Relaxed structures: C2/m NbAs2(001) on P63mc AlN(10-10)

4 cells of NbAs2(001) on 4 of AlN(10-10), with [110] along [0001]; the film is strained by +0.3% and −3.5% in the plane and +1.1% along its normal. The learned potential PET-MAD placed the film on the substrate, for up to three pairs of terminations. DFT then relaxed up to 6 Å on each side of the interface, with the rest of the substrate held and the rest of the film rigid, and the same atoms of each slab alone.

The interface (56 Al, 32 As, 56 N and 16 Nb atoms), relaxed in r2SCAN+rVV10:
160
Lattice="0 4.9718 0 -12.4063 0 0 0 0 44.8" pbc="T T F"
N -9.306 3.088 6.96
N -6.205 3.088 6.96
N -3.103 3.088 6.96
N -0.002 3.088 6.96
Al -9.308 4.838 7.156
Al -6.206 4.838 7.156
Al -3.104 4.838 7.156
Al -0.003 4.838 7.156
Al -10.856 2.504 7.726
Al -7.755 2.504 7.726
Al -4.653 2.504 7.726
Al -1.552 2.504 7.726
N -10.858 0.605 7.789
N -7.757 0.605 7.789
N -4.655 0.605 7.789
N -1.553 0.605 7.789
N -10.857 3.065 9.599
N -7.755 3.065 9.599
N -4.654 3.065 9.599
N -1.552 3.065 9.599
Al -10.857 4.949 9.635
Al -7.755 4.949 9.635
Al -4.654 4.949 9.635
Al -1.552 4.949 9.635
N -9.306 0.586 10.485
N -6.205 0.586 10.485
N -3.103 0.586 10.485
N -0.002 0.586 10.485
Al -9.306 2.49 10.481
Al -6.204 2.49 10.481
Al -3.103 2.49 10.481
Al -0.001 2.49 10.481
N -9.305 3.066 12.28
N -6.203 3.066 12.28
N -3.102 3.066 12.28
N 0 3.066 12.28
Al -9.305 4.963 12.28
Al -6.203 4.963 12.28
Al -3.102 4.963 12.28
Al 0 4.963 12.28
N -10.856 0.58 13.175
N -7.754 0.58 13.175
N -4.652 0.58 13.175
N -1.551 0.58 13.175
Al -10.856 2.478 13.175
Al -7.754 2.478 13.175
Al -4.652 2.478 13.175
Al -1.551 2.478 13.175
N -10.856 3.066 14.966
N -7.754 3.066 14.966
N -4.652 3.066 14.966
N -1.551 3.066 14.966
Al -10.856 4.963 14.966
Al -7.754 4.963 14.966
Al -4.652 4.963 14.966
Al -1.551 4.963 14.966
N -9.305 0.58 15.861
N -6.203 0.58 15.861
N -3.102 0.58 15.861
N 0 0.58 15.861
Al -9.305 2.478 15.861
Al -6.203 2.478 15.861
Al -3.102 2.478 15.861
Al 0 2.478 15.861
N -9.305 3.066 17.652
N -6.203 3.066 17.652
N -3.102 3.066 17.652
N 0 3.066 17.652
Al -9.305 4.963 17.652
Al -6.203 4.963 17.652
Al -3.102 4.963 17.652
Al 0 4.963 17.652
N -10.856 0.58 18.547
N -7.754 0.58 18.547
N -4.652 0.58 18.547
N -1.551 0.58 18.547
Al -10.856 2.478 18.547
Al -7.754 2.478 18.547
Al -4.652 2.478 18.547
Al -1.551 2.478 18.547
N -10.85 3.061 20.328
N -7.753 3.063 20.343
N -4.665 3.078 20.34
N -1.562 3.076 20.327
Al -10.862 4.958 20.342
Al -7.753 4.962 20.345
Al -4.653 0.006 20.352
Al -1.561 0.003 20.35
N -9.307 0.562 21.234
N -0.008 0.581 21.237
Al -9.307 2.455 21.221
Al -6.21 2.484 21.238
Al -3.111 2.498 21.212
Al -0.001 2.471 21.191
N -6.203 0.588 21.261
N -3.11 0.604 21.267
N -9.305 3.032 23.016
N -12.403 3.077 22.95
N -3.123 3.141 22.997
Al -9.327 4.93 23.034
Al -6.193 0.018 23.072
Al -0.009 0.002 23.061
Al -3.104 0.063 23.109
N -6.213 3.095 23.051
Al -1.552 2.521 23.767
N -10.858 0.522 23.92
N -7.773 0.59 23.894
N -1.553 0.693 23.943
Al -10.883 2.413 23.907
Al -7.77 2.469 23.915
Al -4.65 2.508 23.876
N -4.673 0.65 23.979
Nb -10.601 4.357 25.872
Nb -7.814 0.185 25.958
As -0.707 3.85 25.962
Nb -4.585 0.571 26.2
As -3.663 3.059 26.16
Nb -1.465 1.341 26.292
As -6.862 2.678 26.374
As -9.995 1.818 26.574
As -12.247 2.865 28.06
As -9.153 4.15 28.092
As -6.135 0.275 28.168
As -3.015 1.349 28.268
Nb -11.424 0.424 28.499
Nb -5.206 2.743 28.527
Nb -2.207 3.929 28.507
Nb -8.316 1.615 28.59
As -0.886 0.398 30.417
As -3.984 4.132 30.448
As -10.188 1.68 30.468
As -7.048 2.934 30.471
As -7.86 0.232 30.838
As -4.759 1.475 30.838
As -1.657 2.717 30.838
As -10.962 3.961 30.838
Nb -9.707 0.369 32.734
Nb -6.605 1.612 32.734
Nb -3.504 2.855 32.734
Nb -0.402 4.098 32.734
As -2.661 0.369 33.319
As -11.966 1.612 33.319
As -8.864 2.855 33.319
As -5.763 4.098 33.319
As -7.972 0.512 34.851
As -4.871 1.755 34.851
As -1.769 2.998 34.851
As -11.074 4.241 34.851
Nb -0.923 0.503 35.408
Nb -10.228 1.746 35.408
Nb -7.126 2.989 35.408
Nb -4.025 4.232 35.408
As -2.763 0.622 37.417
As -12.068 1.865 37.417
As -8.966 3.108 37.417
As -5.864 4.351 37.417
As -9.888 0.886 37.906
As -6.786 2.129 37.906
As -3.684 3.372 37.906
As -0.583 4.615 37.906

The strained slab of C2/m NbAs2(001) alone (32 As and 16 Nb atoms), relaxed in r2SCAN+rVV10:
48
Lattice="0 4.9718 0 -12.4063 0 0 0 0 25.6" pbc="T T F"
As -9.91 0.589 6.894
As -6.809 1.832 6.895
As -3.706 3.075 6.895
As -0.604 4.318 6.894
Nb -4.488 0.526 7.259
Nb -1.387 1.769 7.259
Nb -10.691 3.012 7.259
Nb -7.59 4.254 7.26
As -6.176 0.288 9.144
As -3.075 1.531 9.144
As -12.379 2.774 9.144
As -9.278 4.017 9.144
Nb -11.565 0.363 9.321
Nb -8.463 1.606 9.321
Nb -5.362 2.849 9.32
Nb -2.26 4.092 9.32
As -0.981 0.43 11.263
As -10.286 1.673 11.263
As -7.184 2.916 11.263
As -4.082 4.159 11.263
As -7.963 0.251 11.662
As -4.861 1.494 11.662
As -1.759 2.737 11.662
As -11.064 3.98 11.662
Nb -9.809 0.388 13.559
Nb -6.707 1.631 13.559
Nb -3.606 2.874 13.559
Nb -0.504 4.117 13.559
As -2.763 0.388 14.144
As -12.068 1.631 14.144
As -8.967 2.874 14.144
As -5.865 4.117 14.144
As -8.074 0.531 15.675
As -4.973 1.774 15.675
As -1.871 3.017 15.675
As -11.176 4.26 15.675
Nb -1.025 0.522 16.233
Nb -10.33 1.765 16.233
Nb -7.228 3.008 16.233
Nb -4.127 4.251 16.233
As -2.865 0.641 18.242
As -12.17 1.884 18.242
As -9.068 3.127 18.242
As -5.967 4.37 18.242
As -9.99 0.905 18.73
As -6.888 2.148 18.73
As -3.787 3.391 18.73
As -0.685 4.634 18.73

The interface (56 Al, 32 As, 56 N and 16 Nb atoms), relaxed in r2SCAN+rVV10:
160
Lattice="0 4.9718 0 -12.4063 0 0 0 0 44.8" pbc="T T F"
N -9.306 3.088 6.618
N -6.205 3.088 6.618
N -3.103 3.088 6.618
N -0.002 3.088 6.618
Al -9.308 4.838 6.814
Al -6.206 4.838 6.814
Al -3.104 4.838 6.814
Al -0.003 4.838 6.814
N -10.858 0.605 7.447
N -7.757 0.605 7.447
N -4.655 0.605 7.447
N -1.553 0.605 7.447
Al -10.856 2.504 7.384
Al -7.755 2.504 7.384
Al -4.653 2.504 7.384
Al -1.552 2.504 7.384
N -10.857 3.065 9.258
N -7.755 3.065 9.258
N -4.654 3.065 9.258
N -1.552 3.065 9.258
Al -10.857 4.949 9.294
Al -7.755 4.949 9.294
Al -4.654 4.949 9.294
Al -1.552 4.949 9.294
N -9.306 0.586 10.144
N -6.205 0.586 10.144
N -3.103 0.586 10.144
N -0.002 0.586 10.144
Al -9.306 2.49 10.14
Al -6.204 2.49 10.14
Al -3.103 2.49 10.14
Al -0.001 2.49 10.14
N -9.305 3.066 11.938
N -6.203 3.066 11.938
N -3.102 3.066 11.938
N 0 3.066 11.938
Al -9.305 4.963 11.938
Al -6.203 4.963 11.938
Al -3.102 4.963 11.938
Al 0 4.963 11.938
N -10.856 0.58 12.834
N -7.754 0.58 12.834
N -4.652 0.58 12.834
N -1.551 0.58 12.834
Al -10.856 2.478 12.834
Al -7.754 2.478 12.834
Al -4.652 2.478 12.834
Al -1.551 2.478 12.834
N -10.856 3.066 14.624
N -7.754 3.066 14.624
N -4.652 3.066 14.624
N -1.551 3.066 14.624
Al -10.856 4.963 14.624
Al -7.754 4.963 14.624
Al -4.652 4.963 14.624
Al -1.551 4.963 14.624
N -9.305 0.58 15.52
N -6.203 0.58 15.52
N -3.102 0.58 15.52
N 0 0.58 15.52
Al -9.305 2.478 15.52
Al -6.203 2.478 15.52
Al -3.102 2.478 15.52
Al 0 2.478 15.52
N -9.305 3.066 17.311
N -6.203 3.066 17.311
N -3.102 3.066 17.311
N 0 3.066 17.311
Al -9.305 4.963 17.311
Al -6.203 4.963 17.311
Al -3.102 4.963 17.311
Al 0 4.963 17.311
N -10.856 0.58 18.206
N -7.754 0.58 18.206
N -4.652 0.58 18.206
N -1.551 0.58 18.206
Al -10.856 2.478 18.206
Al -7.754 2.478 18.206
Al -4.652 2.478 18.206
Al -1.551 2.478 18.206
Al -4.661 0.006 20.016
Al -1.553 0.003 19.996
N -10.826 3.068 19.991
N -7.77 3.059 20.007
N -4.672 3.075 19.992
N -1.544 3.077 19.982
Al -10.839 4.964 20.005
Al -7.759 4.957 20.009
Al -12.387 2.485 20.832
N -12.391 0.596 20.883
N -6.236 0.578 20.904
N -3.086 0.6 20.873
Al -9.3 2.468 20.924
Al -6.213 2.472 20.905
Al -3.115 2.487 20.855
N -9.303 0.565 20.963
N -12.364 3.113 22.599
N -3.11 3.137 22.62
Al -12.404 0.026 22.676
Al -6.157 0.002 22.732
Al -3.151 0.049 22.722
N -6.235 3.077 22.695
N -9.313 3.034 22.75
Al -9.301 4.942 22.769
Al -1.546 2.553 23.332
N -4.663 0.671 23.453
N -1.542 0.661 23.509
Al -4.64 2.462 23.525
N -10.867 0.597 23.645
Al -10.906 2.489 23.619
Al -7.73 2.458 23.635
N -7.743 0.546 23.728
As -11.156 4.384 25.282
As -1.321 1.527 25.395
As -7.705 4.305 25.358
As -4.253 3.473 25.747
Nb -3.265 1.573 27.236
Nb -6.29 3.008 27.202
Nb -0.129 0.319 27.287
Nb -9.431 4.143 27.261
As -8.574 1.681 27.812
As -11.678 2.83 27.835
As -5.503 0.463 27.899
As -2.354 4.049 27.916
As -10.755 0.317 29.318
As -1.486 1.535 29.311
As -4.581 2.815 29.302
As -7.662 4.068 29.309
Nb -3.728 0.313 29.936
Nb -6.833 1.581 29.939
Nb -9.899 2.809 29.921
Nb -0.608 4.034 29.95
As -5.573 0.171 31.838
As -8.674 1.414 31.838
As -11.776 2.657 31.838
As -2.471 3.9 31.838
As -0.128 0.376 32.223
As -3.229 1.619 32.223
As -6.331 2.862 32.223
As -9.432 4.105 32.223
Nb -1.986 0.235 34.111
Nb -5.088 1.478 34.111
Nb -8.189 2.721 34.111
Nb -11.291 3.964 34.111
As -7.339 0.239 34.727
As -10.44 1.482 34.727
As -1.135 2.725 34.727
As -4.237 3.968 34.727
As -0.256 0.1 36.247
As -3.358 1.343 36.247
As -6.459 2.586 36.247
As -9.561 3.829 36.247
Nb -5.623 0.098 36.839
Nb -8.725 1.341 36.839
Nb -11.826 2.584 36.839
Nb -2.522 3.826 36.839
As -10.848 0.528 38.241
As -1.543 1.771 38.241
As -4.645 3.014 38.241
As -7.746 4.257 38.241

The strained slab of C2/m NbAs2(001) alone (32 As and 16 Nb atoms), relaxed in r2SCAN+rVV10:
48
Lattice="0 4.9718 0 -12.4063 0 0 0 0 25.92" pbc="T T F"
As -1.381 1.69 6.534
As -11.175 3.963 6.726
As -7.317 0.003 6.987
As -4.225 3.815 7.006
Nb -0.254 0.393 8.29
Nb -3.256 1.605 8.296
Nb -6.324 2.925 8.416
Nb -9.356 4.138 8.431
As -5.502 0.428 8.946
As -8.574 1.645 8.934
As -11.738 2.779 8.972
As -2.444 4.108 8.97
As -10.8 0.291 10.412
As -1.543 1.539 10.402
As -4.607 2.763 10.459
As -7.662 3.986 10.516
Nb -9.954 2.786 11.047
Nb -0.645 4.027 11.032
Nb -3.746 0.287 11.064
Nb -6.871 1.516 11.078
As -5.61 0.139 12.954
As -8.711 1.382 12.954
As -11.813 2.625 12.954
As -2.508 3.868 12.954
As -0.165 0.344 13.34
As -3.266 1.587 13.34
As -6.368 2.83 13.34
As -9.469 4.073 13.34
Nb -2.023 0.203 15.227
Nb -5.125 1.446 15.227
Nb -8.226 2.689 15.227
Nb -11.328 3.932 15.227
As -7.376 0.207 15.844
As -10.477 1.45 15.844
As -1.172 2.693 15.844
As -4.274 3.936 15.844
As -0.293 0.068 17.364
As -3.395 1.311 17.364
As -6.497 2.554 17.364
As -9.598 3.796 17.364
Nb -5.66 0.066 17.956
Nb -8.762 1.308 17.956
Nb -11.863 2.551 17.956
Nb -2.559 3.794 17.956
As -10.885 0.496 19.358
As -1.58 1.739 19.358
As -4.682 2.982 19.358
As -7.783 4.224 19.358

The interface (56 Al, 32 As, 56 N and 16 Nb atoms), relaxed in r2SCAN+rVV10:
160
Lattice="0 4.9718 0 -12.4063 0 0 0 0 44.8" pbc="T T F"
N -9.306 3.088 7.014
N -6.205 3.088 7.014
N -3.103 3.088 7.014
N -0.002 3.088 7.014
Al -9.308 4.838 7.211
Al -6.206 4.838 7.211
Al -3.104 4.838 7.211
Al -0.003 4.838 7.211
N -10.858 0.605 7.844
N -7.757 0.605 7.844
N -4.655 0.605 7.844
N -1.553 0.605 7.844
Al -10.856 2.504 7.781
Al -7.755 2.504 7.781
Al -4.653 2.504 7.781
Al -1.552 2.504 7.781
N -10.857 3.065 9.654
N -7.755 3.065 9.654
N -4.654 3.065 9.654
N -1.552 3.065 9.654
Al -10.857 4.949 9.69
Al -7.755 4.949 9.69
Al -4.654 4.949 9.69
Al -1.552 4.949 9.69
N -9.306 0.586 10.54
N -6.205 0.586 10.54
N -3.103 0.586 10.54
N -0.002 0.586 10.54
Al -9.306 2.49 10.536
Al -6.204 2.49 10.536
Al -3.103 2.49 10.536
Al -0.001 2.49 10.536
N -9.305 3.066 12.335
N -6.203 3.066 12.335
N -3.102 3.066 12.335
N 0 3.066 12.335
Al -9.305 4.963 12.335
Al -6.203 4.963 12.335
Al -3.102 4.963 12.335
Al 0 4.963 12.335
N -10.856 0.58 13.23
N -7.754 0.58 13.23
N -4.652 0.58 13.23
N -1.551 0.58 13.23
Al -10.856 2.478 13.23
Al -7.754 2.478 13.23
Al -4.652 2.478 13.23
Al -1.551 2.478 13.23
N -10.856 3.066 15.021
N -7.754 3.066 15.021
N -4.652 3.066 15.021
N -1.551 3.066 15.021
Al -10.856 4.963 15.021
Al -7.754 4.963 15.021
Al -4.652 4.963 15.021
Al -1.551 4.963 15.021
N -9.305 0.58 15.916
N -6.203 0.58 15.916
N -3.102 0.58 15.916
N 0 0.58 15.916
Al -9.305 2.478 15.916
Al -6.203 2.478 15.916
Al -3.102 2.478 15.916
Al 0 2.478 15.916
N -9.305 3.066 17.707
N -6.203 3.066 17.707
N -3.102 3.066 17.707
N 0 3.066 17.707
Al -9.305 4.963 17.707
Al -6.203 4.963 17.707
Al -3.102 4.963 17.707
Al 0 4.963 17.707
N -10.856 0.58 18.602
N -7.754 0.58 18.602
N -4.652 0.58 18.602
N -1.551 0.58 18.602
Al -10.856 2.478 18.602
Al -7.754 2.478 18.602
Al -4.652 2.478 18.602
Al -1.551 2.478 18.602
N -10.843 3.07 20.382
N -7.726 3.065 20.395
N -4.655 3.067 20.412
N -1.576 3.068 20.398
Al -10.852 4.97 20.396
Al -7.742 4.96 20.387
Al -4.646 4.965 20.399
Al -1.559 4.971 20.408
N -0.002 0.586 21.239
N -9.264 0.581 21.269
N -6.195 0.581 21.327
N -3.136 0.58 21.328
Al -9.297 2.469 21.252
Al -6.194 2.478 21.296
Al -3.104 2.476 21.316
Al -0.001 2.472 21.261
N -12.403 3.102 23.022
N -9.271 3.089 23.029
Al -12.389 0.018 23.086
N -6.197 3.076 23.14
N -3.12 3.086 23.146
Al -9.343 4.967 23.078
Al -6.192 4.957 23.096
Al -3.052 0.002 23.152
N -10.836 0.651 23.802
Al -10.856 2.448 23.826
N -1.529 0.61 23.857
Al -1.497 2.417 23.902
Al -7.796 2.479 23.924
N -7.731 0.571 23.996
Al -4.639 2.529 24.019
N -4.678 0.633 24.074
As -7.619 0.346 25.955
As -5.109 0.398 25.96
As -10.996 3.367 26.131
As -1.016 2.816 26.284
As -8.195 2.645 26.385
As -4.827 3.078 26.581
As -1.962 4.963 26.623
As -11.154 0.835 26.761
Nb -9.989 2.4 28.408
Nb -6.856 3.632 28.384
Nb -3.785 4.88 28.371
Nb -0.673 1.216 28.454
As -9.098 4.901 29.037
As -6.038 1.141 29.062
As -2.927 2.436 29.097
As -12.203 3.701 29.124
As -2.025 0.007 30.494
As -11.308 1.256 30.526
As -8.197 2.505 30.479
As -5.112 3.726 30.489
Nb -7.359 0.003 31.132
Nb -4.257 1.246 31.132
Nb -1.155 2.489 31.132
Nb -10.46 3.732 31.132
As -9.204 0.143 33.028
As -6.102 1.386 33.028
As -3.001 2.629 33.028
As -12.305 3.872 33.028
As -0.689 1.198 33.427
As -9.994 2.441 33.427
As -6.893 3.684 33.427
As -3.791 4.926 33.427
Nb -5.613 0.039 35.383
Nb -2.511 1.282 35.383
Nb -11.816 2.525 35.383
Nb -8.714 3.768 35.383
As -10.996 0.104 35.547
As -7.894 1.347 35.547
As -4.793 2.59 35.547
As -1.691 3.833 35.547
Nb -9.557 1.002 37.45
Nb -6.456 2.245 37.45
Nb -3.354 3.488 37.45
Nb -0.253 4.731 37.45
As -4.141 0.928 37.823
As -1.039 2.171 37.823
As -10.344 3.414 37.823
As -7.242 4.657 37.823

The strained slab of C2/m NbAs2(001) alone (32 As and 16 Nb atoms), relaxed in r2SCAN+rVV10:
48
Lattice="0 4.9718 0 -12.4063 0 0 0 0 25.6" pbc="T T F"
As -3.985 0.701 6.86
As -0.885 1.944 6.86
As -10.189 3.187 6.86
As -7.088 4.43 6.86
As -11.11 0.965 7.44
As -8.008 2.207 7.441
As -4.907 3.45 7.44
As -1.805 4.693 7.441
Nb -0.579 1.172 9.363
Nb -9.884 2.415 9.363
Nb -6.782 3.658 9.363
Nb -3.681 4.901 9.363
As -5.934 1.181 9.959
As -2.833 2.424 9.959
As -12.137 3.667 9.959
As -9.036 4.91 9.959
As -1.932 0.023 11.448
As -11.237 1.266 11.448
As -8.136 2.509 11.448
As -5.034 3.752 11.448
Nb -7.286 0.017 12.042
Nb -4.184 1.26 12.042
Nb -1.082 2.503 12.042
Nb -10.387 3.746 12.042
As -9.131 0.157 13.938
As -6.029 1.4 13.938
As -2.928 2.643 13.938
As -12.232 3.885 13.938
As -0.616 1.211 14.337
As -9.921 2.454 14.337
As -6.819 3.697 14.337
As -3.718 4.94 14.337
Nb -5.54 0.053 16.293
Nb -2.438 1.296 16.293
Nb -11.743 2.539 16.293
Nb -8.641 3.781 16.293
As -10.923 0.118 16.457
As -7.821 1.361 16.457
As -4.72 2.604 16.457
As -1.618 3.847 16.457
Nb -9.485 1.015 18.36
Nb -6.383 2.258 18.36
Nb -3.281 3.501 18.36
Nb -0.18 4.744 18.36
As -4.068 0.942 18.733
As -0.966 2.185 18.733
As -10.271 3.428 18.733
As -7.169 4.671 18.733
